Relaxed structures: Pm-3m Fe4N(100) on I4/mmm NbGa3(001)

1 cell of Fe4N(100) on 1 of NbGa3(001), with [001] along [100]; the film is strained by −0.3% and −0.3% in the plane and +0.3% along its normal. The learned potential PET-MAD placed the film on the substrate, for up to three pairs of terminations. DFT then relaxed up to 6 Å on each side of the interface, with the rest of the substrate held and the rest of the film rigid, and the same atoms of each slab alone.

The interface (16 Fe, 9 Ga, 4 N and 3 Nb atoms), relaxed in r2SCAN+rVV10:
32
Lattice="3.7789 0 0 0 3.7789 0 0 0 40.32" pbc="T T F"
Ga 1.885 0.005 6.982
Ga 0.001 1.897 6.994
Ga 1.895 1.889 9.154
Nb 0.003 3.777 9.316
Ga 1.891 0.002 11.415
Ga 0.003 1.89 11.415
Nb 1.892 1.887 13.598
Ga 0.003 3.776 13.631
Ga 0.003 1.885 15.804
Ga 1.892 3.775 15.81
Nb 0.003 3.774 17.918
Ga 1.892 1.884 18.31
Fe 1.893 3.773 20.041
Fe 0.003 1.883 20.122
Fe 1.893 1.882 22.011
Fe 0.003 3.771 21.974
N 1.893 3.771 21.986
Fe 0.003 1.88 23.885
Fe 1.892 3.769 23.886
Fe 1.892 1.88 25.781
Fe 0.003 3.769 25.781
N 1.892 3.769 25.781
Fe 0.003 1.88 27.681
Fe 1.892 3.769 27.681
Fe 1.892 1.88 29.582
Fe 0.003 3.769 29.582
N 1.892 3.769 29.582
Fe 0.003 1.88 31.482
Fe 1.892 3.769 31.482
Fe 1.892 1.88 33.383
Fe 0.003 3.769 33.383
N 1.892 3.769 33.383

The strained slab of Pm-3m Fe4N(100) alone (16 Fe and 4 N atoms), relaxed in r2SCAN+rVV10:
20
Lattice="3.7789 0 0 0 3.7789 0 0 0 26.88" pbc="T T F"
Fe 1.9 0.003 6.672
Fe 0.011 1.893 7.071
Fe 0.012 0.007 8.704
N 1.901 0.004 8.696
Fe 1.904 1.894 8.704
Fe 0.007 1.889 10.596
Fe 1.895 3.777 10.598
Fe 1.89 1.882 12.49
Fe 0.001 3.772 12.49
N 1.89 3.772 12.49
Fe 0.001 1.882 14.39
Fe 1.89 3.772 14.39
Fe 1.89 1.882 16.291
Fe 0.001 3.772 16.291
N 1.89 3.772 16.291
Fe 0.001 1.882 18.191
Fe 1.89 3.772 18.191
Fe 1.89 1.882 20.092
Fe 0.001 3.772 20.092
N 1.89 3.772 20.092

The interface (16 Fe, 9 Ga, 4 N and 3 Nb atoms), relaxed in r2SCAN+rVV10:
32
Lattice="3.7789 0 0 0 3.7789 0 0 0 40.32" pbc="T T F"
Ga 0.009 3.773 7.021
Nb 1.894 1.888 7.496
Ga 0.004 1.89 9.531
Ga 1.894 3.778 9.53
Ga 1.893 1.888 11.646
Nb 0.002 3.778 11.784
Ga 1.894 0.001 13.877
Ga 0.004 1.891 13.877
Ga 0.008 0.004 16.024
Nb 1.898 1.893 16.106
Ga 1.9 0.005 18.226
Ga 0.012 1.894 18.226
Fe 0.013 0.006 20.007
Fe 1.904 1.896 20.055
N 0.019 0.008 21.937
Fe 1.909 0.008 21.949
Fe 0.02 1.897 21.948
Fe 0.022 0.009 23.831
Fe 1.912 1.898 23.837
N 0.023 0.009 25.727
Fe 1.912 0.009 25.727
Fe 0.023 1.899 25.727
Fe 0.023 0.009 27.627
Fe 1.912 1.899 27.627
N 0.023 0.009 29.527
Fe 1.912 0.009 29.527
Fe 0.023 1.899 29.527
Fe 0.023 0.009 31.428
Fe 1.912 1.899 31.428
N 0.023 0.009 33.328
Fe 1.912 0.009 33.328
Fe 0.023 1.899 33.328
